Relaxed point defects in Hf7ZrO16 (P-1)

Each is one defect in a periodic cell, named by the atoms that it adds and removes. Nearby atoms may have rearranged, and its site needn't be the most stable one. Unless it was free, the lattice is the bulk crystal's, which may come from another functional.

Nb in place of one Hf atom (Hf27NbO64Zr4, charge -1, atomic moments summing to 1.8 μB), loosely relaxed in r2SCAN:
96
Lattice="5.1109 -3.9382 -7.9499 -6.3198 -8.2262 0.003 -5.5709 4.271 -7.9427" pbc="T T T"
O -4.409 -5.33 -15.016
O -1.25 -1.217 -15.014
O -7.098 -6.063 -14.014
O -3.927 -1.931 -14.02
Hf -3.646 -4.027 -13.638
Hf -0.485 0.079 -13.634
O -2.512 -5.724 -13.022
O 0.636 -1.615 -13.03
Hf -6.607 -5.029 -12.193
Hf -3.434 -0.906 -12.186
O -2.51 -2.94 -12.059
O -5.654 -7.063 -12.033
O -4.513 -4.772 -11.806
O -1.353 -0.656 -11.804
Hf -3.558 -6.802 -11.639
Hf -0.418 -2.71 -11.648
O 1.527 -3.365 -11.079
O -1.63 -7.461 -11.034
O -6.978 -3.381 -11.033
O -3.806 0.751 -11.025
O -7.66 -6.105 -10.815
O -4.491 -1.997 -10.821
Hf -6.519 -7.799 -10.199
O -1.167 -4.111 -10.174
Hf -3.355 -3.694 -10.206
O -4.306 -8.163 -10.038
O -9.655 -4.092 -10.034
O -6.494 0.044 -10.037
O 0.107 -1.634 -9.866
O -3.081 -5.774 -9.808
Hf -0.86 -6.142 -9.659
Zr -6.2 -2.063 -9.663
Zr 2.272 -2.068 -9.657
Hf -3.037 2.046 -9.66
O 0.274 -7.874 -9.058
O 3.437 -3.793 -9.077
O -1.902 0.347 -9.055
O -5.06 -3.785 -9.042
O -5.764 -6.507 -8.814
O -2.62 -2.4 -8.844
Nb -0.641 -3.059 -8.268
Hf -3.816 -7.162 -8.207
Hf -9.166 -3.055 -8.211
Hf -6 1.058 -8.209
O -8.208 -5.091 -8.068
O 0.313 -5.132 -8.116
O -2.857 -9.185 -8.043
O -5.05 -0.978 -8.04
O -1.731 -6.915 -7.851
O -7.076 -2.811 -7.814
O 1.515 -2.79 -7.778
O -3.909 1.301 -7.85
Hf -0.779 -8.937 -7.683
Hf -6.117 -4.846 -7.666
Hf 2.377 -4.829 -7.676
Hf -2.94 -0.753 -7.677
O -1.025 -1.363 -7.05
O -4.202 -5.517 -7.044
O -4.867 -8.241 -6.835
O -1.759 -4.167 -6.814
O -10.223 -4.118 -6.841
O -7.063 -0.022 -6.847
Hf -3.737 -9.949 -6.23
Zr -9.078 -5.843 -6.217
Zr -0.59 -5.791 -6.23
Hf -5.92 -1.724 -6.226
O -6.858 -6.226 -6.056
O -3.713 -2.124 -6.071
O -0.281 -7.933 -5.851
O -5.635 -3.808 -5.841
O 2.891 -3.811 -5.828
O -2.47 0.285 -5.848
Hf -3.408 -4.207 -5.689
Hf -0.252 -0.1 -5.699
O 0.894 -1.776 -5.058
O -2.296 -5.91 -5.047
O -5.146 -0.416 -4.883
O -2.966 -8.639 -4.849
O -8.305 -4.52 -4.84
O 0.202 -4.516 -4.823
Hf -3.218 -1.089 -4.253
Hf -6.369 -5.185 -4.23
O -5.424 -7.232 -4.077
O -2.264 -3.121 -4.077
O -1.125 -0.827 -3.859
O -4.293 -4.941 -3.843
Hf -3.349 -6.987 -3.695
Hf -0.175 -2.851 -3.699
O -7.421 -6.271 -2.867
O -4.273 -2.166 -2.882
Hf -6.299 -7.967 -2.257
Hf -3.145 -3.851 -2.253
O -2.856 -5.945 -1.872
O 0.321 -1.828 -1.875
O -5.531 -6.672 -0.879
O -2.367 -2.561 -0.877

Nb in place of one Hf atom (Hf27NbO64Zr4, atomic moments summing to 0.9 μB), loosely relaxed in r2SCAN:
96
Lattice="5.1109 -3.9382 -7.9499 -6.3198 -8.2262 0.003 -5.5709 4.271 -7.9427" pbc="T T T"
O -4.409 -5.334 -15.019
O -1.253 -1.219 -15.01
O -7.1 -6.062 -14.013
O -3.923 -1.948 -14.012
Hf -3.638 -4.044 -13.641
Hf -0.484 0.081 -13.638
O -2.506 -5.734 -13.024
O 0.636 -1.62 -13.026
Hf -6.605 -5.035 -12.19
Hf -3.434 -0.903 -12.185
O -5.657 -7.065 -12.031
O -2.495 -2.958 -12.044
O -4.511 -4.774 -11.804
O -1.355 -0.655 -11.809
Hf -0.413 -2.706 -11.655
Hf -3.564 -6.807 -11.647
O 1.523 -3.365 -11.068
O -1.628 -7.469 -11.034
O -6.974 -3.372 -11.045
O -3.808 0.756 -11.035
O -7.66 -6.103 -10.813
O -4.481 -1.992 -10.819
Hf -6.528 -7.797 -10.199
Hf -3.369 -3.702 -10.213
O -1.165 -4.083 -10.07
O -4.319 -8.171 -10.039
O -9.657 -4.088 -10.041
O -6.497 0.047 -10.038
O -3.067 -5.777 -9.823
O 0.075 -1.657 -9.843
Hf -0.857 -6.172 -9.664
Zr -6.201 -2.06 -9.667
Zr 2.271 -2.062 -9.664
Hf -3.04 2.053 -9.664
O 0.276 -7.871 -9.053
O 3.424 -3.774 -9.052
O -1.908 0.35 -9.057
O -5.052 -3.777 -9.044
O -2.581 -2.39 -8.851
O -5.76 -6.505 -8.816
Hf -3.818 -7.162 -8.209
Hf -9.162 -3.057 -8.213
Nb -0.679 -3.06 -8.223
Hf -6 1.06 -8.209
O -8.207 -5.089 -8.072
O 0.29 -5.093 -8.076
O -2.872 -9.197 -8.041
O -5.042 -0.977 -8.044
O -1.729 -6.923 -7.849
O -7.069 -2.812 -7.817
O 1.428 -2.781 -7.78
O -3.909 1.303 -7.848
Hf -0.782 -8.954 -7.682
Hf -6.116 -4.843 -7.671
Hf 2.379 -4.837 -7.673
Hf -2.952 -0.731 -7.682
O -4.176 -5.495 -7.064
O -0.987 -1.357 -7.099
O -1.716 -4.135 -6.858
O -4.859 -8.225 -6.824
O -10.222 -4.121 -6.841
O -7.055 -0.027 -6.843
Hf -3.74 -9.94 -6.222
Zr -9.075 -5.838 -6.221
Zr -0.572 -5.842 -6.215
Hf -5.917 -1.726 -6.23
O -6.851 -6.223 -6.063
O -3.699 -2.122 -6.08
O -0.28 -7.942 -5.851
O -2.455 0.273 -5.859
O -5.62 -3.811 -5.841
O 2.881 -3.805 -5.846
Hf -3.424 -4.2 -5.685
Hf -0.242 -0.088 -5.69
O -2.294 -5.895 -5.069
O 0.882 -1.778 -5.068
O -5.149 -0.431 -4.862
O -2.968 -8.642 -4.847
O -8.303 -4.524 -4.841
O 0.198 -4.518 -4.841
Hf -6.374 -5.191 -4.233
Hf -3.214 -1.092 -4.25
O -5.428 -7.232 -4.078
O -2.267 -3.124 -4.089
O -4.288 -4.938 -3.856
O -1.126 -0.827 -3.858
Hf -3.345 -6.986 -3.699
Hf -0.176 -2.856 -3.699
O -7.427 -6.274 -2.868
O -4.271 -2.162 -2.871
Hf -6.305 -7.97 -2.253
Hf -3.138 -3.853 -2.252
O -2.858 -5.945 -1.877
O 0.317 -1.826 -1.874
O -5.533 -6.674 -0.881
O -2.373 -2.561 -0.871

Nb in place of one Hf atom (Hf55NbO128Zr8, charge +1), relaxed in r2SCAN:
192
Lattice="10.6818 -8.2092 -0.0072 11.4307 4.288 -7.9529 1.2089 12.1643 7.9469" pbc="T T T"
O 18.446 0.008 -6.851
O 13.095 4.119 -6.854
Hf 19.579 -1.698 -6.241
Zr 14.246 2.403 -6.235
O 16.471 2.018 -6.08
O 11.11 6.12 -6.078
O 19.876 -3.784 -5.855
O 14.536 0.298 -5.856
Hf 16.747 -0.077 -5.7
Hf 11.401 4.039 -5.698
O 17.882 -1.765 -5.084
O 12.528 2.339 -5.076
O 11.839 -0.416 -4.851
O 20.351 -0.398 -4.871
O 15.017 3.717 -4.854
O 17.198 -4.502 -4.848
Hf 13.785 -1.073 -4.257
Hf 8.456 3.05 -4.245
Hf 16.945 3.053 -4.247
Hf 11.604 7.142 -4.249
O 14.729 -3.103 -4.091
O 9.405 0.986 -4.08
O 17.892 1.009 -4.091
O 12.549 5.116 -4.093
O 15.876 -0.81 -3.863
O 10.534 3.298 -3.862
O 19.031 3.307 -3.873
O 13.7 7.405 -3.869
Hf 16.826 -2.839 -3.709
Hf 11.482 1.258 -3.72
Hf 19.977 1.256 -3.719
Hf 14.642 5.376 -3.707
O 13.408 0.591 -3.112
O 8.08 4.708 -3.09
O 16.578 4.71 -3.095
O 11.232 8.81 -3.116
O 12.731 -2.14 -2.869
O 7.416 1.963 -2.866
O 15.891 1.964 -2.886
O 10.546 6.073 -2.872
O 19.049 6.076 -2.887
O 13.723 10.184 -2.889
Hf 13.863 -3.841 -2.264
Hf 8.516 0.25 -2.269
Hf 17.024 0.269 -2.263
Hf 11.677 4.383 -2.26
Hf 20.182 4.39 -2.26
Hf 14.85 8.486 -2.266
O 5.391 4.001 -2.096
O 13.883 4.002 -2.107
O 8.553 8.092 -2.107
O 17.057 8.096 -2.113
O 11.712 12.225 -2.105
O 10.755 -0.11 -2.045
O 14.146 -5.929 -1.885
O 8.837 -1.819 -1.889
O 17.317 -1.81 -1.879
O 11.944 2.279 -1.866
O 20.463 2.298 -1.895
O 15.137 6.401 -1.881
Hf 11.032 -2.238 -1.728
Zr 5.685 1.894 -1.731
Zr 14.177 1.905 -1.74
Hf 8.848 6.008 -1.721
Hf 17.349 6.01 -1.725
Zr 12.007 10.119 -1.73
O 12.166 -3.909 -1.102
O 6.842 0.182 -1.101
O 15.319 0.2 -1.093
O 9.986 4.299 -1.102
O 18.486 4.31 -1.113
O 13.155 8.401 -1.113
O 11.475 -6.654 -0.894
O 6.135 -2.546 -0.882
O 14.625 -2.546 -0.879
O 9.336 1.554 -0.887
O 17.788 1.57 -0.893
O 12.447 5.674 -0.882
O 20.949 5.684 -0.886
O 15.614 9.789 -0.894
Hf 8.069 -3.207 -0.268
Hf 2.729 0.896 -0.271
Nb 11.219 0.881 -0.253
Hf 5.889 5.013 -0.268
Hf 14.388 5.022 -0.275
Hf 9.049 9.126 -0.276
Hf 17.549 9.131 -0.28
Hf 12.209 13.239 -0.271
O 9.022 -5.235 -0.103
O 3.682 -1.135 -0.132
O 12.164 -1.104 -0.122
O 6.848 2.977 -0.105
O 15.325 2.974 -0.101
O 9.999 7.088 -0.132
O 18.501 7.096 -0.135
O 13.161 11.205 -0.104
O 10.163 -2.954 0.098
O 4.825 1.143 0.123
O 13.244 1.148 0.116
O 7.979 5.253 0.097
O 16.476 5.255 0.088
O 11.137 9.37 0.12
O 19.64 9.38 0.115
O 14.3 13.482 0.09
Hf 11.11 -5.005 0.26
Hf 5.769 -0.891 0.266
Hf 14.281 -0.892 0.264
Hf 8.917 3.23 0.255
Hf 17.428 3.229 0.256
Hf 12.092 7.34 0.261
Hf 20.591 7.346 0.262
Hf 15.252 11.447 0.256
O 10.902 2.512 0.834
O 7.722 -1.53 0.87
O 2.37 2.557 0.877
O 5.525 6.671 0.884
O 14.025 6.675 0.878
O 8.688 10.785 0.87
O 17.192 10.794 0.866
O 11.846 14.897 0.881
O 10.184 -0.117 1.061
O 4.838 3.925 1.098
O 13.326 3.933 1.093
O 7.988 8.055 1.096
O 16.485 8.065 1.093
O 11.154 12.156 1.099
Zr 11.323 -1.907 1.733
Hf 5.968 2.231 1.716
Hf 14.474 2.25 1.727
Zr 9.135 6.341 1.719
Zr 17.634 6.35 1.717
Hf 12.289 10.455 1.71
O 8.191 1.832 1.857
O 2.854 5.941 1.873
O 11.355 5.952 1.872
O 5.998 10.056 1.875
O 14.497 10.066 1.87
O 9.178 14.17 1.883
O 11.61 -3.985 2.094
O 6.267 0.143 2.102
O 14.757 0.157 2.078
O 9.457 4.207 2.064
O 17.927 4.243 2.088
O 12.585 8.367 2.093
Hf 14.792 7.981 2.247
Hf 9.459 12.079 2.247
Hf 8.438 -0.239 2.271
Hf 3.145 3.848 2.255
Hf 11.655 3.871 2.262
Hf 6.296 7.976 2.252
O 9.596 -1.926 2.856
O 4.275 2.159 2.871
O 12.766 2.168 2.863
O 7.419 6.271 2.869
O 15.916 6.284 2.871
O 10.588 10.385 2.865
O 12.082 -0.564 3.085
O 6.75 3.528 3.076
O 15.237 3.538 3.085
O 9.908 7.654 3.094
Hf 8.676 2.862 3.697
Hf 3.344 6.985 3.703
Hf 11.844 6.99 3.693
Hf 6.498 11.082 3.695
O 9.62 0.831 3.845
O 12.785 4.934 3.839
O 4.289 4.935 3.852
O 7.444 9.053 3.854
O 10.768 3.123 4.08
O 5.423 7.239 4.079
O 13.92 7.241 4.085
O 8.588 11.348 4.089
Hf 11.713 1.093 4.245
Hf 6.366 5.185 4.238
Hf 14.867 5.199 4.239
Hf 9.533 9.311 4.239
O 8.309 4.524 4.832
O 6.124 12.743 4.841
O 2.97 8.642 4.85
O 11.471 8.644 4.851
O 10.796 5.9 5.06
O 5.439 10.01 5.071
Hf 11.915 4.203 5.687
Hf 6.57 8.318 5.689
O 8.786 7.949 5.846
O 3.443 12.031 5.844
O 12.211 2.124 6.064
O 6.856 6.225 6.058
Zr 9.078 5.839 6.216
Hf 3.739 9.939 6.225
O 10.225 4.122 6.841
O 4.877 8.243 6.84

Nb in place of one Hf atom (Hf27NbO64Zr4, charge +1), loosely relaxed in HSE06:
96
Lattice="5.1109 -3.9382 -7.9499 -6.3198 -8.2262 0.003 -5.5709 4.271 -7.9427" pbc="T T T"
O -4.411 -5.324 -15.027
O -1.253 -1.211 -15.019
O -7.101 -6.054 -14.005
O -3.927 -1.947 -14.005
Hf -3.632 -4.047 -13.64
Hf -0.481 0.085 -13.642
O -2.515 -5.74 -13.036
O 0.635 -1.624 -13.036
Hf -6.604 -5.034 -12.186
Hf -3.436 -0.902 -12.185
O -5.661 -7.06 -12.027
O -2.484 -2.967 -12.016
O -4.505 -4.773 -11.807
O -1.35 -0.655 -11.818
Hf -3.564 -6.81 -11.652
Hf -0.401 -2.695 -11.664
O -6.97 -3.353 -11.067
O 1.528 -3.35 -11.072
O -3.807 0.764 -11.051
O -1.629 -7.467 -11.047
O -7.651 -6.101 -10.798
O -4.461 -1.983 -10.794
Hf -6.534 -7.795 -10.198
Hf -3.375 -3.702 -10.211
O -4.327 -8.176 -10.038
O -9.66 -4.082 -10.042
O -1.134 -4.059 -9.974
O -6.5 0.048 -10.032
O -3.053 -5.776 -9.836
O 0.058 -1.681 -9.816
Hf -0.858 -6.196 -9.668
Zr -6.199 -2.061 -9.672
Zr 2.292 -2.052 -9.685
Hf -3.039 2.053 -9.665
O 0.269 -7.868 -9.057
O -5.056 -3.774 -9.061
O -1.911 0.34 -9.057
O 3.417 -3.753 -9.045
O -5.757 -6.509 -8.811
O -2.546 -2.412 -8.815
Hf -3.825 -7.158 -8.211
Hf -9.163 -3.054 -8.214
Nb -0.677 -3.074 -8.193
Hf -6 1.061 -8.208
O -8.211 -5.087 -8.065
O 0.268 -5.051 -8.053
O -2.889 -9.202 -8.035
O -5.041 -0.975 -8.041
O -3.905 1.299 -7.851
O -1.726 -6.917 -7.849
O -7.061 -2.811 -7.829
O 1.346 -2.807 -7.841
Hf -0.781 -8.961 -7.68
Hf -6.115 -4.842 -7.678
Hf 2.393 -4.845 -7.675
Hf -2.97 -0.726 -7.688
O -4.165 -5.477 -7.083
O -0.984 -1.444 -7.124
O -1.691 -4.063 -6.873
O -4.876 -8.236 -6.83
O -10.211 -4.122 -6.83
O -7.043 -0.023 -6.829
Hf -3.74 -9.926 -6.213
Zr -0.569 -5.857 -6.207
Zr -9.075 -5.834 -6.226
Hf -5.923 -1.72 -6.227
O -6.854 -6.223 -6.063
O -3.702 -2.117 -6.074
O -0.278 -7.935 -5.853
O 2.87 -3.794 -5.87
O -2.428 0.252 -5.887
O -5.616 -3.814 -5.846
Hf -3.446 -4.196 -5.675
Hf -0.236 -0.087 -5.679
O -2.3 -5.884 -5.102
O 0.866 -1.788 -5.091
O -2.974 -8.649 -4.844
O -8.306 -4.538 -4.834
O 0.188 -4.532 -4.839
O -5.152 -0.439 -4.837
Hf -6.38 -5.193 -4.24
Hf -3.218 -1.091 -4.243
O -5.437 -7.242 -4.087
O -2.276 -3.123 -4.087
O -4.287 -4.942 -3.869
O -1.123 -0.832 -3.863
Hf -3.339 -6.982 -3.705
Hf -0.174 -2.861 -3.697
O -7.42 -6.275 -2.863
O -4.262 -2.155 -2.851
Hf -6.302 -7.972 -2.247
Hf -3.136 -3.853 -2.25
O -2.852 -5.945 -1.888
O 0.32 -1.829 -1.878
O -5.532 -6.679 -0.872
O -2.376 -2.568 -0.858

Nb in place of one Hf atom (Hf27NbO64Zr4, atomic moments summing to 0.9 μB), loosely relaxed in HSE06:
96
Lattice="5.1109 -3.9382 -7.9499 -6.3198 -8.2262 0.003 -5.5709 4.271 -7.9427" pbc="T T T"
O -4.408 -5.325 -15.03
O -1.255 -1.209 -15.027
O -7.103 -6.059 -14.009
O -3.931 -1.944 -14.01
Hf -3.636 -4.039 -13.641
Hf -0.491 0.077 -13.637
O -2.519 -5.738 -13.036
O 0.628 -1.623 -13.037
Hf -6.609 -5.034 -12.191
Hf -3.437 -0.91 -12.188
O -5.66 -7.064 -12.025
O -2.496 -2.956 -12.035
O -4.506 -4.774 -11.811
O -1.352 -0.658 -11.812
Hf -3.561 -6.808 -11.64
Hf -0.409 -2.705 -11.65
O -6.969 -3.361 -11.057
O 1.527 -3.354 -11.074
O -1.625 -7.459 -11.047
O -3.807 0.76 -11.049
O -7.65 -6.102 -10.8
O -4.475 -1.991 -10.803
Hf -6.527 -7.799 -10.197
Hf -3.361 -3.7 -10.212
O -1.16 -4.073 -10.05
O -4.32 -8.178 -10.031
O -9.655 -4.086 -10.035
O -6.498 0.044 -10.032
O -3.065 -5.78 -9.826
O 0.078 -1.664 -9.84
Hf -0.856 -6.17 -9.666
Zr -6.198 -2.065 -9.669
Zr 2.274 -2.069 -9.662
Hf -3.04 2.048 -9.667
O 0.267 -7.872 -9.066
O -5.058 -3.779 -9.058
O 3.42 -3.776 -9.068
O -1.916 0.346 -9.069
O -5.763 -6.515 -8.804
O -2.574 -2.402 -8.829
Hf -3.821 -7.164 -8.209
Hf -9.163 -3.057 -8.213
Nb -0.683 -3.06 -8.217
Hf -6.003 1.06 -8.209
O -8.214 -5.09 -8.059
O 0.281 -5.081 -8.07
O -2.874 -9.197 -8.04
O -5.044 -0.976 -8.037
O -1.726 -6.92 -7.855
O -3.906 1.301 -7.852
O -7.063 -2.812 -7.826
O 1.422 -2.785 -7.799
Hf -0.78 -8.952 -7.685
Hf -6.115 -4.845 -7.674
Hf 2.376 -4.832 -7.677
Hf -2.946 -0.728 -7.68
O -4.176 -5.485 -7.079
O -0.99 -1.36 -7.111
O -4.855 -8.224 -6.814
O -10.214 -4.119 -6.825
O -1.705 -4.125 -6.847
O -7.046 -0.023 -6.832
Hf -3.744 -9.941 -6.23
Zr -9.081 -5.836 -6.217
Zr -0.573 -5.831 -6.219
Hf -5.919 -1.72 -6.225
O -6.858 -6.221 -6.055
O -3.702 -2.117 -6.071
O -0.28 -7.937 -5.858
O 2.878 -3.807 -5.854
O -2.456 0.278 -5.863
O -5.62 -3.812 -5.849
Hf -3.422 -4.204 -5.688
Hf -0.245 -0.094 -5.698
O -2.296 -5.898 -5.084
O 0.872 -1.785 -5.085
O -2.972 -8.653 -4.839
O -8.306 -4.537 -4.827
O 0.194 -4.528 -4.831
O -5.151 -0.437 -4.847
Hf -6.373 -5.192 -4.229
Hf -3.218 -1.086 -4.247
O -5.432 -7.234 -4.075
O -2.27 -3.119 -4.082
O -4.282 -4.938 -3.866
O -1.122 -0.829 -3.868
Hf -3.341 -6.984 -3.704
Hf -0.171 -2.857 -3.7
O -7.422 -6.272 -2.853
O -4.26 -2.157 -2.858
Hf -6.301 -7.969 -2.252
Hf -3.139 -3.852 -2.251
O -2.849 -5.947 -1.884
O 0.32 -1.832 -1.881
O -5.532 -6.684 -0.868
O -2.375 -2.568 -0.861

Nb in place of one Hf atom (Hf27NbO64Zr4, charge -1, atomic moments summing to 1.8 μB), relaxed in HSE06:
96
Lattice="5.1109 -3.9382 -7.9499 -6.3198 -8.2262 0.003 -5.5709 4.271 -7.9427" pbc="T T T"
O -4.407 -5.323 -15.028
O -1.251 -1.208 -15.028
O -7.103 -6.062 -14.01
O -3.932 -1.931 -14.015
Hf -3.648 -4.029 -13.638
Hf -0.491 0.074 -13.632
O -2.52 -5.728 -13.032
O 0.628 -1.62 -13.041
Hf -6.609 -5.029 -12.195
Hf -3.441 -0.911 -12.189
O -5.659 -7.064 -12.026
O -2.512 -2.938 -12.049
O -4.51 -4.774 -11.812
O -1.353 -0.661 -11.807
Hf -3.558 -6.802 -11.638
Hf -0.413 -2.71 -11.643
O 1.532 -3.357 -11.08
O -1.627 -7.45 -11.048
O -6.974 -3.373 -11.044
O -3.805 0.756 -11.04
O -7.652 -6.102 -10.804
O -4.487 -1.996 -10.809
Hf -6.518 -7.797 -10.2
O -1.17 -4.104 -10.159
Hf -3.355 -3.693 -10.203
O -4.304 -8.166 -10.03
O -9.655 -4.09 -10.028
O -6.495 0.038 -10.03
O 0.119 -1.636 -9.871
O -3.078 -5.778 -9.812
Hf -0.859 -6.14 -9.659
Zr -6.199 -2.07 -9.665
Zr 2.283 -2.072 -9.661
Hf -3.037 2.04 -9.663
O 0.266 -7.875 -9.072
O -5.069 -3.788 -9.056
O 3.43 -3.798 -9.092
O -1.909 0.342 -9.068
O -5.765 -6.519 -8.802
O -2.628 -2.406 -8.827
Nb -0.649 -3.046 -8.27
Hf -3.817 -7.162 -8.206
Hf -9.165 -3.056 -8.208
Hf -6.006 1.056 -8.211
O -8.215 -5.094 -8.056
O 0.303 -5.114 -8.105
O -2.859 -9.183 -8.039
O -5.056 -0.978 -8.033
O -1.728 -6.913 -7.855
O -3.908 1.301 -7.854
O -7.07 -2.812 -7.822
O 1.518 -2.794 -7.796
Hf -0.774 -8.935 -7.684
Hf -6.117 -4.847 -7.669
Hf 2.376 -4.83 -7.678
Hf -2.94 -0.746 -7.677
O -4.201 -5.505 -7.058
O -1.028 -1.35 -7.064
O -4.861 -8.241 -6.826
O -1.74 -4.159 -6.799
O -10.216 -4.116 -6.826
O -7.055 -0.019 -6.831
Hf -3.739 -9.95 -6.233
Zr -9.083 -5.838 -6.213
Zr -0.591 -5.788 -6.23
Hf -5.921 -1.72 -6.223
O -3.714 -2.119 -6.063
O -6.864 -6.224 -6.05
O -0.281 -7.93 -5.858
O -5.631 -3.811 -5.849
O 2.888 -3.815 -5.837
O -2.474 0.293 -5.849
Hf -3.401 -4.209 -5.692
Hf -0.254 -0.1 -5.7
O -2.3 -5.915 -5.062
O 0.881 -1.784 -5.076
O -5.146 -0.426 -4.866
O -2.969 -8.65 -4.838
O -8.309 -4.532 -4.826
O 0.198 -4.524 -4.819
Hf -3.216 -1.086 -4.25
Hf -6.371 -5.186 -4.23
O -5.425 -7.231 -4.07
O -2.267 -3.118 -4.072
O -4.287 -4.941 -3.853
O -1.118 -0.83 -3.868
Hf -3.342 -6.986 -3.697
Hf -0.172 -2.856 -3.698
O -7.411 -6.267 -2.852
O -4.264 -2.16 -2.868
Hf -6.296 -7.968 -2.256
Hf -3.142 -3.849 -2.253
O -2.85 -5.949 -1.878
O 0.324 -1.833 -1.882
O -5.53 -6.681 -0.866
O -2.37 -2.568 -0.867

W in place of one Zr atom (Hf28O64WZr3, charge -2), loosely relaxed in r2SCAN:
96
Lattice="5.1109 -3.9382 -7.9499 -6.3198 -8.2262 0.003 -5.5709 4.271 -7.9427" pbc="T T T"
O -4.405 -5.284 -15.036
O -1.258 -1.201 -15.019
O -3.84 -1.943 -14.085
O -7.113 -6.07 -14.01
Hf -3.681 -3.998 -13.628
Hf -0.523 0.084 -13.638
O -2.533 -5.721 -13.035
O 0.625 -1.613 -13.022
Hf -6.597 -5.031 -12.194
Hf -3.529 -0.918 -12.21
O -5.661 -7.066 -12.029
O -2.53 -2.956 -12.035
O -4.506 -4.778 -11.763
O -1.378 -0.663 -11.807
Hf -0.439 -2.696 -11.654
Hf -3.563 -6.8 -11.645
O -1.635 -7.459 -11.074
O 1.508 -3.361 -11.065
O -6.995 -3.397 -11.003
O -3.806 0.758 -11.019
O -7.672 -6.116 -10.801
O -4.479 -1.984 -10.754
Hf -6.544 -7.8 -10.201
Hf -3.367 -3.695 -10.189
O -1.181 -4.061 -10.082
O -4.319 -8.172 -10.047
O -9.662 -4.077 -10.03
O -6.497 0.05 -10.024
O -3.068 -5.783 -9.814
O 0.066 -1.664 -9.83
Zr -6.218 -2.054 -9.663
Zr 2.298 -2.061 -9.672
Hf -3.053 2.06 -9.66
Hf -0.861 -6.166 -9.647
O 0.249 -7.886 -9.145
O -5.063 -3.781 -9.03
O 3.43 -3.757 -9.046
O -1.911 0.347 -9.036
O -5.769 -6.511 -8.815
O -2.598 -2.41 -8.796
O 0.313 -5.098 -8.273
Hf -3.811 -7.17 -8.207
Hf -0.648 -3.072 -8.21
Hf -9.195 -3.026 -8.219
Hf -6.025 1.078 -8.206
O -8.215 -5.084 -8.064
O -2.873 -9.18 -8.034
O -5.054 -0.975 -8.025
O -1.755 -6.911 -7.821
O -7.087 -2.801 -7.813
O 1.423 -2.772 -7.807
O -3.921 1.307 -7.844
Hf -6.121 -4.842 -7.668
Hf 2.303 -4.838 -7.651
Hf -2.962 -0.74 -7.673
Hf -0.76 -8.837 -7.627
O -4.177 -5.497 -7.068
O -1.019 -1.39 -7.055
O -1.658 -4.169 -6.865
O -4.88 -8.229 -6.83
O -10.23 -4.105 -6.833
O -7.067 -0.016 -6.839
W -0.491 -5.847 -6.345
Hf -3.736 -9.94 -6.225
Zr -9.089 -5.828 -6.221
Hf -5.935 -1.719 -6.224
O -6.856 -6.224 -6.064
O -3.698 -2.128 -6.074
O -5.628 -3.809 -5.854
O -2.471 0.289 -5.856
O 2.862 -3.789 -5.841
O -0.322 -7.977 -5.736
Hf -3.344 -4.228 -5.703
Hf -0.248 -0.093 -5.679
O -2.216 -5.919 -5.094
O 0.89 -1.756 -5.063
O -5.16 -0.412 -4.873
O -2.979 -8.655 -4.845
O -8.309 -4.523 -4.849
O 0.205 -4.491 -4.832
Hf -6.354 -5.179 -4.25
Hf -3.217 -1.09 -4.254
O -5.418 -7.219 -4.076
O -2.256 -3.113 -4.102
O -4.258 -4.943 -3.91
O -1.135 -0.812 -3.86
Hf -3.301 -6.961 -3.742
Hf -0.162 -2.884 -3.716
O -7.423 -6.263 -2.884
O -4.29 -2.174 -2.929
Hf -3.147 -3.838 -2.272
Hf -6.293 -7.952 -2.233
O -2.866 -5.928 -1.883
O 0.321 -1.811 -1.865
O -5.54 -6.639 -0.868
O -2.379 -2.553 -0.896
